Relaxed surfaces of CaHf3N4 (Cmmm)

Miller indices refer to the conventional cell with roughly a = 9.2 Å, b = 6.5 Å, c = 3.2 Å. A slab's termination, or an adsorbate's site, needn't be the most stable one. Unless it was free, the lattice is the bulk crystal's, which may come from another functional.

A (100) slab with CaHfN2 beyond the crystal's formula (Ca3Hf7N10), relaxed in PBEsol:
20
Lattice="3.2103 0 0 0 6.4967 0 0 0 24.1317" pbc="T T F"
Ca 0 3.248 7.367
N 1.605 1.472 7.602
N 1.605 5.025 7.602
Hf 0 0 7.677
N 0 0 9.716
Hf 1.605 1.702 9.834
N 0 3.248 9.776
Hf 1.605 4.794 9.834
Ca 0 0 12.066
N 1.605 1.72 12.066
Hf 0 3.248 12.066
N 1.605 4.776 12.066
Hf 1.605 1.702 14.298
Hf 1.605 4.794 14.298
N 0 0 14.416
N 0 3.248 14.356
Hf 0 0 16.455
N 1.605 1.472 16.529
N 1.605 5.025 16.529
Ca 0 3.248 16.765
